Relaxed structures from a DFT study of these cases:
- bis(tert-butylimido)bis(dimethylamido)molybdenum adsorbed on amorphous MoO3 with 4.1 OH per nm² (a model of molybdenum's native oxide)
- the reaction O-H* + Mo(NtBu)2(NMe2)2 → O-Mo(NtBu)2(NMe2)* + HNMe2 (Mo(NtBu)2(NMe2)2 = bis(tert-butylimido)bis(dimethylamido)molybdenum) on amorphous MoO3 with 4.1 OH per nm² (a model of molybdenum's native oxide)
- the reaction O-H* + Mo(NtBu)2(NMe2)2 → O-Mo(NtBu)(NHtBu)(NMe2)2* (Mo(NtBu)2(NMe2)2 = bis(tert-butylimido)bis(dimethylamido)molybdenum) on amorphous MoO3 with 4.1 OH per nm² (a model of molybdenum's native oxide)
- the reaction Mo(NtBu)2(NMe2)2 → Mo(NtBu)2(NMe2)* + NMe2* (Mo(NtBu)2(NMe2)2 = bis(tert-butylimido)bis(dimethylamido)molybdenum) on amorphous MoO3 with 4.1 OH per nm² (a model of molybdenum's native oxide)

They can include metastable forms and reference structures, such as a clean host or a free molecule. Learned potentials proposed many of the starting structures, and made any amorphous part.

A slab (C12H36Mo25N4O75), relaxed in r2SCAN+rVV10 with the first 43 atoms held:
152
Lattice="13 0 0 -6.5 11.2583 0 0 0 35" pbc="T T F"
O -2.15 4.494 6
O -0.95 9.185 7.228
O 8.567 1.091 7.396
Mo -2.117 4.834 7.626
O -1.539 6.527 7.747
O 6.435 5.624 7.984
O 9.152 5.327 8.115
O -0.499 4.086 8.322
O 10.257 3.019 8.43
O 5.812 8.746 8.506
O 2.169 2.164 8.592
O 3.189 4.625 8.637
Mo -1.074 8.255 8.609
O 0.763 7.199 8.722
Mo 8.962 1.84 8.828
O 2.924 8.847 8.979
O 7.749 3.328 9.081
Mo 7.602 5.463 9.164
O -2.623 8.65 9.317
O 4.824 2.537 9.488
Mo 2.947 3.269 9.6
O 0.022 9.267 9.84
O 9.829 0.616 9.915
O -0.38 1.605 9.936
O 7.693 7.056 9.885
Mo 1.635 8.255 9.87
Mo -0.29 3.282 9.985
O -5.095 9.765 10.029
O 7.378 1.193 10.089
Mo 6.277 8.704 10.109
O -2.503 11.09 10.23
Mo 6.331 2.698 10.397
O 1.331 3.843 10.587
O 6.424 4.612 10.554
O -1.199 6.78 10.633
O 5.244 7.024 10.683
O 5.21 9.742 10.908
Mo -3.538 9.984 10.949
O 9.081 5.018 10.977
O -1.529 3.874 11.064
O 2.178 7.141 11.236
O 3.85 4.557 11.278
O 2.118 9.838 11.312
O 3.05 2.057 11.453
Mo 9.03 0.249 11.624
O 9.085 2.45 11.682
Mo 4.904 5.766 11.895
O -2.714 8.586 11.974
O 5.964 2.426 12.051
Mo 9.677 4.033 12.263
Mo -1.508 7.231 12.258
O 7.136 8.291 12.417
O -4.085 10.893 12.354
O 10.334 0.201 12.667
O 7.555 0.511 12.838
O 0.153 7.741 12.769
O -2.133 5.742 12.943
O 0.814 1.947 12.954
Mo 2.755 1.689 13.123
O 6.1 5.163 13.096
O 3.894 6.685 13.091
Mo 1.964 7.086 13.217
O 11.084 3.058 13.493
O 4.508 0.789 13.642
O 8.591 4.383 13.583
O 3.192 3.12 13.894
O 1.47 5.615 13.874
Mo 6.292 1.152 13.987
Mo 7.073 8.387 14.149
Mo -0.521 2.224 14.196
O -1.9 8.05 14.452
O 2.184 8.232 14.478
O 6.656 2.758 14.633
O 5.648 9.265 14.705
O -4.514 9.179 14.825
O 2.08 0.772 14.916
Mo 6.825 4.759 14.895
O 7.191 6.739 14.921
H -2.266 10.805 14.942
O 11.974 0.73 14.961
H 2.806 9.535 15.033
O 6.538 0.139 15.316
O 0.126 3.262 15.39
O 3.28 10.354 15.383
H -0.832 4.706 15.737
O 5.453 4.777 15.846
O -2.497 10.438 15.823
H 2.35 4.331 15.978
H 8.57 6.869 15.995
Mo -2.453 8.421 16.041
O -1.515 5.333 16.06
O 8.236 4.572 16.204
Mo 4.84 10.429 16.304
Mo -4.415 11.083 16.423
O -3.567 6.912 16.465
O -6.121 10.654 16.691
O 10.419 2.893 16.756
Mo 9.973 4.561 16.863
C 2.46 4.874 16.927
H 3.406 5.407 16.904
H 1.613 5.566 16.994
H 7.027 1.709 17.081
O -1.142 8.21 17.056
H 10.758 1.46 17.2
O 4.786 9.072 17.291
O -3.804 9.378 17.432
O 10.939 0.502 17.483
H 0.559 3.171 17.495
O 2.449 0.964 17.62
H 6.838 3.353 17.735
H 5.885 6.742 17.696
H -4.507 8.814 17.774
H -0.999 11.216 17.797
C 6.767 2.296 17.969
N 2.429 3.923 18.011
H 7.309 5.856 18.295
N 5.424 1.955 18.412
C 1.097 3.514 18.386
O 9.914 4.92 18.516
C 6.505 6.54 18.569
C 5.311 0.535 18.709
H 7.499 2.049 18.75
H 0.55 4.387 18.769
H 6.946 7.484 18.906
H 4.319 0.29 19.08
H 1.127 2.731 19.135
Mo 4.12 3.281 19.057
N 5.033 4.751 19.236
H 3.924 7.176 19.275
H 6.064 0.244 19.452
C 5.664 5.956 19.712
C 4.566 6.941 20.125
H 5.017 7.872 20.476
N 3.466 2.673 20.559
H 7.325 4.884 20.6
C 6.571 5.613 20.898
H 3.958 6.518 20.926
H 7.083 6.516 21.238
H 1.079 2.027 21.529
H 2.947 0.337 21.687
H 5.988 5.209 21.724
H 1.398 3.741 21.85
C 3.162 2.479 21.951
C 1.659 2.721 22.138
H 4.576 0.848 22.157
C 3.512 1.03 22.312
H 3.74 4.482 22.535
H 5.036 3.281 22.674
C 3.967 3.451 22.812
H 1.388 2.573 23.185
H 3.272 0.834 23.359
H 3.726 3.312 23.868

A slab (C12H36Mo25N4O75), relaxed in r2SCAN+rVV10 with the first 43 atoms held:
152
Lattice="13 0 0 -6.5 11.2583 0 0 0 35" pbc="T T F"
O -2.15 4.494 6
O -0.95 9.185 7.229
O 8.567 1.091 7.396
Mo -2.117 4.834 7.626
O -1.539 6.527 7.747
O 6.435 5.624 7.984
O 9.152 5.327 8.115
O -0.499 4.086 8.322
O 10.257 3.019 8.43
O 5.812 8.746 8.506
O 2.169 2.164 8.592
O 3.189 4.625 8.637
Mo -1.074 8.255 8.609
O 0.763 7.199 8.722
Mo 8.962 1.84 8.828
O 2.924 8.847 8.979
O 7.749 3.328 9.081
Mo 7.602 5.463 9.164
O -2.623 8.65 9.317
O 4.824 2.537 9.488
Mo 2.947 3.269 9.6
O 0.022 9.267 9.84
O 9.829 0.616 9.915
O -0.38 1.605 9.937
O 7.693 7.056 9.885
Mo 1.635 8.255 9.87
Mo -0.29 3.282 9.985
O -5.095 9.765 10.029
O 7.378 1.193 10.089
Mo 6.277 8.704 10.109
O -2.503 11.09 10.23
Mo 6.331 2.698 10.397
O 1.331 3.843 10.587
O 6.424 4.612 10.554
O -1.199 6.78 10.633
O 5.244 7.024 10.683
O 5.21 9.742 10.908
Mo -3.538 9.984 10.949
O 9.081 5.018 10.977
O -1.529 3.874 11.064
O 2.178 7.141 11.236
O 3.85 4.557 11.278
O 2.118 9.838 11.312
O 3.036 2.056 11.464
Mo 9.043 0.247 11.623
O 9.083 2.449 11.703
Mo 4.909 5.763 11.886
O -2.718 8.583 11.976
O 5.987 2.46 12.06
Mo 9.671 4.041 12.279
Mo -1.514 7.226 12.264
O -4.094 10.899 12.34
O 7.043 8.216 12.36
O 10.342 0.185 12.665
O 7.562 0.518 12.843
O 0.156 7.739 12.77
O -2.13 5.726 12.928
O 0.849 2.034 13.017
Mo 2.753 1.676 13.147
O 6.12 5.133 13.106
O 3.914 6.673 13.072
Mo 1.948 7.08 13.213
O 4.609 0.726 13.525
O 11.099 3.098 13.489
O 8.612 4.4 13.62
O 3.336 3.053 13.919
O 1.489 5.599 13.867
Mo 6.299 1.184 13.957
Mo 7.014 8.357 14.093
Mo -0.526 2.265 14.233
O -1.902 7.926 14.448
O 2.212 8.215 14.469
O 6.567 2.869 14.614
O -4.573 9.198 14.649
O 5.611 9.247 14.675
H -2.2 10.582 14.699
O 2.22 0.684 14.855
O 11.957 0.739 14.901
Mo 6.746 4.757 14.912
O 7.141 6.714 14.889
H 2.858 9.519 15.064
O 6.588 0.259 15.33
O 3.319 10.333 15.424
O 0.065 3.24 15.505
O -2.388 10.296 15.612
O 5.324 4.909 15.77
H -0.791 4.614 15.936
Mo -2.421 8.318 16.063
O 8.001 4.601 16.236
O -1.479 5.266 16.219
H 8.513 6.859 16.215
Mo 4.904 10.437 16.31
Mo -4.315 10.867 16.325
O -3.543 6.715 16.404
O 10.181 2.904 16.458
O -6.085 10.669 16.569
H 4.978 2.208 16.829
Mo 9.894 4.565 16.804
H 10.716 1.441 17.096
H 2.085 3.784 17.117
O -1.095 8.14 17.068
O -3.795 9.235 17.152
O 4.877 9.113 17.335
O 10.979 0.552 17.457
H -0.898 11.1 17.469
O 2.667 0.685 17.579
H 1.011 5.08 17.662
C 5.364 2.443 17.831
H 6.454 2.536 17.758
H 0.35 2.065 17.912
C 1.816 4.408 17.969
H 4.945 3.396 18.143
H 2.68 5.011 18.256
C 5.697 0.135 18.518
H -0.708 3.354 18.51
O 9.868 4.675 18.484
H 6.763 0.226 18.755
N 5.014 1.399 18.77
C 0.127 2.701 18.768
C 1.345 3.545 19.146
H -4.011 10.204 19.09
H -1.219 10.589 19.133
H 6.91 9.204 19.248
N 2.436 2.66 19.49
H -0.175 2.069 19.605
Mo 3.346 1.22 19.732
H 6.293 10.756 19.82
N -4.02 10.733 19.964
H 0.219 5.112 20.086
C 6.739 9.811 20.139
C 1.024 4.426 20.357
H -4.117 8.108 20.412
H 1.894 5.013 20.656
H 6.023 9.284 20.775
C -4.946 10.058 20.886
H 0.693 3.82 21.203
C -4.324 8.717 21.294
H -1.448 10.972 21.424
N 3.884 1.458 21.576
H 0.911 0.639 21.834
H -3.386 8.878 21.828
H 7.996 8.16 21.943
H 2.857 3.211 22.047
C 4.892 0.558 22.096
C -5.202 10.915 22.119
H 5.849 1.08 22.228
C 3.54 2.504 22.509
H -4.29 11.06 22.698
H 4.44 3.041 22.838
H -5.941 10.428 22.756
H 4.585 0.154 23.07
H 3.061 2.084 23.404

A slab (C10H29Mo25N3O75), relaxed in r2SCAN+rVV10 with the first 43 atoms held:
142
Lattice="13 0 0 -6.5 11.2583 0 0 0 35" pbc="T T F"
O -2.151 4.494 6
O -0.95 9.185 7.228
O 8.567 1.091 7.396
Mo -2.117 4.834 7.626
O -1.539 6.527 7.747
O 6.435 5.624 7.984
O 9.152 5.327 8.115
O -0.499 4.087 8.322
O 10.257 3.019 8.429
O 5.813 8.746 8.506
O 2.169 2.164 8.592
O 3.189 4.625 8.637
Mo -1.074 8.255 8.609
O 0.763 7.199 8.722
Mo 8.963 1.84 8.828
O 2.924 8.847 8.979
O 7.749 3.328 9.081
Mo 7.602 5.463 9.164
O -2.623 8.65 9.317
O 4.824 2.537 9.488
Mo 2.947 3.269 9.6
O 0.022 9.267 9.84
O 9.829 0.616 9.915
O -0.38 1.605 9.936
O 7.693 7.056 9.885
Mo 1.635 8.255 9.87
Mo -0.291 3.282 9.985
O -5.095 9.765 10.029
O 7.378 1.193 10.089
Mo 6.277 8.704 10.109
O -2.503 11.09 10.23
Mo 6.331 2.698 10.397
O 1.331 3.843 10.587
O 6.424 4.612 10.554
O -1.199 6.78 10.633
O 5.244 7.024 10.683
O 5.21 9.742 10.908
Mo -3.538 9.984 10.949
O 9.081 5.018 10.977
O -1.529 3.874 11.064
O 2.178 7.141 11.236
O 3.85 4.557 11.278
O 2.118 9.838 11.312
O 3.04 2.061 11.473
Mo 9.031 0.249 11.623
O 9.086 2.45 11.701
Mo 4.91 5.761 11.886
O -2.71 8.588 11.983
O 5.986 2.459 12.059
Mo 9.681 4.04 12.272
Mo -1.512 7.226 12.264
O 7.082 8.255 12.339
O -4.087 10.901 12.341
O 10.337 0.19 12.657
O 0.154 7.734 12.78
O 7.561 0.523 12.857
O -2.124 5.725 12.926
O 0.845 2.026 13.019
O 6.127 5.126 13.085
O 3.91 6.665 13.078
Mo 2.753 1.681 13.154
Mo 1.944 7.047 13.213
O 11.109 3.097 13.491
O 4.605 0.756 13.558
O 8.623 4.402 13.616
O 1.471 5.55 13.817
O 3.307 3.066 13.93
Mo 6.307 1.21 13.978
Mo 7.026 8.384 14.071
Mo -0.528 2.247 14.237
O -1.929 7.915 14.469
O 2.185 8.142 14.511
O 6.61 2.889 14.611
O 5.587 9.233 14.633
O -4.595 9.266 14.658
H -2.189 10.66 14.743
O 7.164 6.73 14.817
O 2.189 0.676 14.864
O 11.94 0.705 14.873
Mo 6.804 4.801 14.894
H 2.792 9.471 15.048
O 6.588 0.291 15.357
O 3.253 10.308 15.362
O 0.06 3.196 15.527
O -2.4 10.345 15.643
O 5.379 4.932 15.753
H -0.782 4.653 15.898
Mo -2.363 8.372 16.087
O 8.053 4.651 16.225
O -1.481 5.297 16.16
Mo 4.837 10.417 16.244
Mo -4.368 10.84 16.314
H 2.977 5.228 16.423
O 10.209 2.909 16.456
O -6.113 10.633 16.544
O -3.47 6.783 16.563
Mo 9.927 4.57 16.807
H 8.693 7.07 16.951
O -0.988 8.26 17.032
H 10.708 1.435 17.061
H 1.441 4.628 17.053
O -3.803 9.245 17.145
H 7.202 2.054 17.176
C 2.277 5.298 17.255
H 1.901 6.321 17.318
O 4.827 9.091 17.264
O 10.94 0.526 17.399
O 2.581 0.742 17.574
H 6.188 3.41 17.731
C 6.635 2.463 18.02
H 4.867 5.788 18.027
H 0.179 11.04 18.014
N 5.6 1.528 18.419
N 3.461 3.562 18.423
O 9.9 4.671 18.484
C 2.96 4.91 18.573
C 6.139 0.245 18.847
Mo 3.728 1.873 18.757
H 7.341 2.634 18.844
C 4.154 5.829 18.851
H 3.81 6.86 18.951
H -1.162 10.823 19.144
H 1.135 4.277 19.556
H 6.829 0.37 19.691
C 1.96 4.971 19.728
H 4.658 5.533 19.773
H 1.551 5.98 19.808
N 3.343 1.39 20.392
H 2.446 4.713 20.668
H 1.051 0.446 21.344
H -4.218 10.432 21.336
C 1.955 0.085 21.837
C 3.056 1.152 21.779
H 1.678 2.812 21.98
H -1.831 10.973 21.969
H 5.128 1.375 22.379
H 3.354 3.207 22.396
C 4.332 0.632 22.452
C 2.583 2.437 22.459
H -4.781 11.109 22.876
H 4.145 0.423 23.507
H 2.368 2.248 23.513

A slab (C10H29Mo25N3O75), relaxed in r2SCAN+rVV10 with the first 43 atoms held:
142
Lattice="13 0 0 -6.5 11.2583 0 0 0 35" pbc="T T F"
O -2.15 4.494 6
O -0.95 9.185 7.229
O 8.567 1.091 7.396
Mo -2.117 4.834 7.626
O -1.539 6.527 7.747
O 6.435 5.624 7.984
O 9.152 5.327 8.115
O -0.499 4.086 8.322
O 10.257 3.019 8.43
O 5.812 8.746 8.506
O 2.169 2.164 8.592
O 3.189 4.625 8.637
Mo -1.074 8.255 8.609
O 0.763 7.199 8.722
Mo 8.962 1.84 8.828
O 2.924 8.847 8.979
O 7.749 3.328 9.081
Mo 7.602 5.463 9.164
O -2.623 8.65 9.317
O 4.824 2.537 9.488
Mo 2.947 3.269 9.6
O 0.022 9.267 9.84
O 9.829 0.616 9.915
O -0.38 1.605 9.937
O 7.693 7.056 9.885
Mo 1.635 8.255 9.87
Mo -0.29 3.282 9.985
O -5.095 9.765 10.029
O 7.378 1.193 10.089
Mo 6.277 8.704 10.109
O -2.503 11.09 10.23
Mo 6.331 2.698 10.397
O 1.331 3.843 10.587
O 6.424 4.612 10.554
O -1.199 6.78 10.633
O 5.244 7.024 10.683
O 5.21 9.742 10.908
Mo -3.538 9.984 10.949
O 9.081 5.018 10.977
O -1.529 3.874 11.064
O 2.178 7.141 11.236
O 3.85 4.557 11.278
O 2.118 9.838 11.312
O 3.042 2.062 11.479
Mo 9.029 0.25 11.624
O 9.089 2.45 11.698
Mo 4.909 5.762 11.887
O -2.712 8.586 11.982
O 5.987 2.46 12.059
Mo 9.685 4.039 12.27
Mo -1.512 7.225 12.263
O 7.095 8.254 12.324
O -4.084 10.901 12.342
O 10.339 0.191 12.652
O 0.153 7.741 12.774
O 7.566 0.53 12.869
O -2.121 5.722 12.925
O 0.848 2.011 13.026
O 6.132 5.14 13.085
O 3.902 6.659 13.08
Mo 2.757 1.678 13.158
Mo 1.935 7.027 13.206
O 11.114 3.089 13.49
O 4.61 0.755 13.565
O 8.629 4.394 13.617
O 1.444 5.517 13.76
O 3.305 3.066 13.935
Mo 6.309 1.219 13.986
Mo 7.047 8.38 14.055
Mo -0.532 2.226 14.237
O -1.925 7.909 14.469
O 2.163 8.09 14.535
O 6.587 2.907 14.614
O 5.596 9.203 14.625
O -4.585 9.282 14.634
O 7.222 6.729 14.802
H -2.178 10.653 14.761
O 2.202 0.678 14.882
O 11.931 0.68 14.858
Mo 6.816 4.811 14.896
H 2.784 9.424 15.052
O 3.254 10.265 15.345
O 6.588 0.317 15.376
O 0.057 3.159 15.54
O -2.393 10.333 15.657
O 5.396 4.989 15.755
H -0.768 4.628 15.907
Mo -2.356 8.357 16.09
O 8.059 4.638 16.231
H 1.811 4.72 16.229
O -1.469 5.275 16.155
Mo 4.835 10.384 16.23
Mo -4.368 10.823 16.315
O 10.216 2.89 16.443
O -6.115 10.609 16.527
H 3.224 5.722 16.571
O -3.454 6.759 16.561
Mo 9.938 4.55 16.803
C 2.226 5.455 16.916
H 1.596 6.348 16.9
H 8.697 7.041 16.925
H 10.708 1.404 17.045
O -0.984 8.232 17.038
O -3.814 9.213 17.129
O 4.826 9.061 17.253
O 10.938 0.496 17.383
H 6.931 2.249 17.368
O 2.554 0.703 17.604
H 5.802 3.592 17.665
C 6.322 2.758 18.126
H 0.37 3.87 18.19
N 3.014 3.641 18.303
C 2.276 4.887 18.338
O 9.924 4.641 18.482
H 6.626 0.156 18.689
N 5.365 1.827 18.693
Mo 3.441 2.029 18.804
C 0.854 4.606 18.836
H 0.262 5.523 18.818
H 7.001 3.138 18.901
H 4.018 6.038 18.917
C 3.003 5.857 19.273
H 2.472 6.811 19.295
C 6.009 0.726 19.393
H 5.269 0.051 19.822
H 0.873 4.216 19.855
H 6.656 1.1 20.196
H 3.051 5.455 20.286
N 2.913 1.656 20.427
H 0.339 2.086 21.024
H 0.709 0.36 21.139
C 0.847 1.328 21.622
C 2.34 1.655 21.746
H 2.02 3.8 21.799
H -3.567 10.862 22.116
C 2.534 3.035 22.382
H 3.594 3.287 22.427
C 3.051 0.583 22.58
H 0.387 1.294 22.611
H 4.116 0.806 22.656
H 2.129 3.039 23.396
H 2.63 0.545 23.587

A slab (C12H36Mo25N4O75), relaxed in r2SCAN+rVV10 with the first 43 atoms held:
152
Lattice="13 0 0 -6.5 11.2583 0 0 0 35" pbc="T T F"
O -2.151 4.494 6
O -0.95 9.185 7.228
O 8.567 1.091 7.396
Mo -2.117 4.834 7.626
O -1.539 6.527 7.747
O 6.435 5.624 7.984
O 9.152 5.327 8.115
O -0.499 4.087 8.322
O 10.257 3.019 8.429
O 5.813 8.746 8.506
O 2.169 2.164 8.592
O 3.189 4.625 8.637
Mo -1.074 8.255 8.609
O 0.763 7.199 8.722
Mo 8.963 1.84 8.828
O 2.924 8.847 8.979
O 7.749 3.328 9.081
Mo 7.602 5.463 9.164
O -2.623 8.65 9.317
O 4.824 2.537 9.488
Mo 2.947 3.269 9.6
O 0.022 9.267 9.84
O 9.829 0.616 9.915
O -0.38 1.605 9.936
O 7.693 7.056 9.885
Mo 1.635 8.255 9.87
Mo -0.291 3.282 9.985
O -5.095 9.765 10.029
O 7.378 1.193 10.089
Mo 6.277 8.704 10.109
O -2.503 11.09 10.23
Mo 6.331 2.698 10.397
O 1.331 3.843 10.587
O 6.424 4.612 10.554
O -1.199 6.78 10.633
O 5.244 7.024 10.683
O 5.21 9.742 10.908
Mo -3.538 9.984 10.949
O 9.081 5.018 10.977
O -1.529 3.874 11.064
O 2.178 7.141 11.236
O 3.85 4.557 11.278
O 2.118 9.838 11.312
O 3.014 2.051 11.423
Mo 9.027 0.252 11.625
O 9.07 2.428 11.647
Mo 4.907 5.765 11.899
O -2.689 8.598 12.01
O 5.996 2.46 12.059
Mo 9.666 4.005 12.256
Mo -1.514 7.224 12.257
O -4.097 10.897 12.337
O 7.179 8.328 12.42
O 10.316 0.187 12.681
O 0.136 7.743 12.778
O 7.553 0.524 12.878
O -2.159 5.73 12.948
Mo 2.737 1.714 13.109
O 0.834 1.956 13.061
O 6.113 5.176 13.098
O 3.902 6.698 13.081
Mo 1.978 7.135 13.209
O 11.079 3.02 13.449
O 4.567 0.807 13.459
O 8.564 4.333 13.562
O 3.265 3.133 13.842
Mo 6.239 1.184 13.943
O 1.51 5.704 13.962
Mo 7.19 8.384 14.157
Mo -0.562 2.213 14.273
O 2.224 8.361 14.384
O 6.496 2.837 14.618
O -1.903 7.865 14.561
H -2.373 5.364 14.802
O -4.394 9.174 14.819
O 5.785 9.243 14.778
O 2.322 0.75 14.907
Mo 6.824 4.739 14.942
O 7.332 6.697 14.853
O 11.926 0.696 15.005
H 2.946 9.467 15.149
O 6.395 0.203 15.337
O 0.023 3.18 15.519
O -2.323 4.746 15.546
O 3.428 10.198 15.644
O 5.403 5.003 15.793
H -1.448 10.756 15.775
H 8.622 6.768 16.02
O -2.301 10.29 16.003
H 2.532 4.421 16.074
O 8.035 4.505 16.186
Mo -2.407 8.31 16.152
H 2.543 6.805 16.292
Mo 5.037 10.414 16.44
Mo -4.207 11.081 16.425
O -3.583 6.841 16.598
O -5.953 10.793 16.671
O -1.102 7.979 17.148
C 2.436 4.351 17.163
Mo 9.944 4.549 17.253
O 9.959 2.851 17.424
H 1.942 3.416 17.407
C 2.328 6.751 17.363
O 5.207 9.058 17.42
O -3.827 9.295 17.438
H 10.71 1.349 17.49
O 2.719 0.939 17.604
H 3.446 4.357 17.592
H 1.694 7.592 17.634
O 11.072 0.437 17.655
N 1.671 5.487 17.659
H -4.606 8.78 17.679
H 3.284 6.825 17.898
O -1.617 5.199 18.105
H 6.654 4.748 18.542
H 7.608 3.252 18.573
N 8.745 5.01 18.738
Mo 0.199 5.3 18.899
C 7.529 4.256 18.986
H 7.934 6.941 19.034
H 0.567 1.212 19.174
H -3.3 6.804 19.251
C 8.748 6.295 19.396
N 0.482 3.79 19.724
H 1.181 9.175 19.675
H 2.725 2.367 19.793
N 0.247 6.71 19.927
H 12.086 1.545 20.081
H 7.366 4.183 20.067
H -1.283 8.835 20.136
C 0.17 1.452 20.161
H 8.588 6.148 20.471
H 2.388 8.183 20.507
C 1.425 8.684 20.618
C 0.785 2.758 20.68
H 0.402 0.63 20.843
C 2.31 2.627 20.767
C 0.335 7.671 20.99
H 2.75 3.569 21.1
C -1.024 8.376 21.092
H -1.802 7.659 21.358
H 1.514 9.445 21.396
H 2.577 1.844 21.481
H -0.989 9.153 21.858
C 0.201 3.116 22.048
H -0.878 3.264 21.972
H 1.622 6.443 22.224
C 0.675 6.98 22.311
H 0.653 4.033 22.425
H -0.105 6.265 22.576
H 0.393 2.312 22.762
H 0.763 7.715 23.114

A slab (C12H36Mo25N4O75), relaxed in r2SCAN+rVV10 with the first 43 atoms held:
152
Lattice="13 0 0 -6.5 11.2583 0 0 0 35" pbc="T T F"
O -2.15 4.494 6
O -0.95 9.185 7.229
O 8.567 1.091 7.396
Mo -2.117 4.834 7.626
O -1.539 6.527 7.747
O 6.435 5.624 7.984
O 9.152 5.327 8.115
O -0.499 4.086 8.322
O 10.257 3.019 8.43
O 5.812 8.746 8.506
O 2.169 2.164 8.592
O 3.189 4.625 8.637
Mo -1.074 8.255 8.609
O 0.763 7.199 8.722
Mo 8.962 1.84 8.828
O 2.924 8.847 8.979
O 7.749 3.328 9.081
Mo 7.602 5.463 9.164
O -2.623 8.65 9.317
O 4.824 2.537 9.488
Mo 2.947 3.269 9.6
O 0.022 9.267 9.84
O 9.829 0.616 9.915
O -0.38 1.605 9.937
O 7.693 7.056 9.885
Mo 1.635 8.255 9.87
Mo -0.29 3.282 9.985
O -5.095 9.765 10.029
O 7.378 1.193 10.089
Mo 6.277 8.704 10.109
O -2.503 11.09 10.23
Mo 6.331 2.698 10.397
O 1.331 3.843 10.587
O 6.424 4.612 10.554
O -1.199 6.78 10.633
O 5.244 7.024 10.683
O 5.21 9.742 10.908
Mo -3.538 9.984 10.949
O 9.081 5.018 10.977
O -1.529 3.874 11.064
O 2.178 7.141 11.236
O 3.85 4.557 11.278
O 2.118 9.838 11.312
O 3.014 2.052 11.424
Mo 9.027 0.252 11.624
O 9.069 2.429 11.649
Mo 4.907 5.765 11.898
O -2.687 8.599 12.011
O 5.996 2.46 12.059
Mo 9.664 4.006 12.258
Mo -1.515 7.223 12.257
O -4.098 10.897 12.337
O 7.183 8.325 12.418
O 10.317 0.188 12.68
O 0.135 7.739 12.781
O 7.554 0.525 12.879
O -2.163 5.729 12.946
Mo 2.739 1.713 13.11
O 0.837 1.959 13.065
O 6.111 5.176 13.098
O 3.903 6.698 13.081
Mo 1.978 7.13 13.21
O 11.078 3.021 13.449
O 4.568 0.803 13.456
O 8.559 4.333 13.562
O 3.271 3.13 13.843
Mo 6.238 1.182 13.944
O 1.51 5.695 13.955
Mo 7.191 8.382 14.155
Mo -0.562 2.215 14.273
O 2.22 8.35 14.391
O 6.492 2.835 14.62
O -1.908 7.858 14.566
H -2.377 5.369 14.798
O -4.394 9.173 14.819
O 5.785 9.242 14.772
O 2.328 0.746 14.907
Mo 6.82 4.737 14.942
O 7.33 6.695 14.853
O 11.928 0.695 15.001
H 2.945 9.463 15.148
O 6.393 0.201 15.337
O 0.019 3.182 15.522
O -2.328 4.749 15.54
O 3.427 10.199 15.637
O 5.4 5.005 15.793
H -1.447 10.746 15.779
H 2.557 4.468 16.046
H 8.616 6.763 16.026
O -2.298 10.281 16.01
O 8.031 4.503 16.187
Mo -2.409 8.301 16.159
H 2.563 6.852 16.336
Mo 5.037 10.412 16.433
Mo -4.206 11.075 16.424
O -3.59 6.835 16.606
O -5.953 10.789 16.667
C 2.453 4.371 17.131
Mo 9.941 4.54 17.246
O -1.106 7.961 17.154
H 1.962 3.426 17.348
O 9.953 2.84 17.403
C 2.329 6.764 17.401
O 5.206 9.055 17.412
O -3.831 9.288 17.438
H 10.708 1.346 17.479
O 11.073 0.435 17.648
O 2.718 0.932 17.604
H 3.459 4.37 17.569
N 1.677 5.488 17.651
H 1.685 7.594 17.683
H -4.611 8.774 17.676
H 3.276 6.831 17.954
O -1.619 5.186 18.1
H 7.623 3.223 18.573
H 6.658 4.712 18.552
N 8.749 4.987 18.74
Mo 0.204 5.262 18.883
C 7.539 4.225 18.99
H 7.939 6.918 19.049
H 0.606 1.136 19.195
H -3.296 6.777 19.263
C 8.752 6.268 19.407
N 0.488 3.732 19.667
H 2.743 2.337 19.805
N 0.272 6.618 19.98
H 1.196 9.113 19.965
H 12.109 1.482 20.069
H 7.381 4.147 20.072
H -0.562 9.125 20.149
C 0.192 1.402 20.169
H 8.593 6.114 20.481
C 0.788 2.729 20.653
C 0.378 8.919 20.661
C 2.313 2.618 20.766
H 0.422 0.605 20.879
H 2.737 3.575 21.078
H 2.58 7.323 21.099
C 0.418 7.461 21.135
H 2.579 1.858 21.505
H 0.474 9.598 21.512
H -1.692 7.392 21.618
C 1.763 7.157 21.803
H -0.903 3.249 21.904
C 0.178 3.127 21.999
H 1.797 6.117 22.132
C -0.736 7.188 22.104
H 0.604 4.071 22.343
H -0.726 6.145 22.424
H 1.911 7.805 22.67
H 0.378 2.36 22.75
H -0.651 7.828 22.985
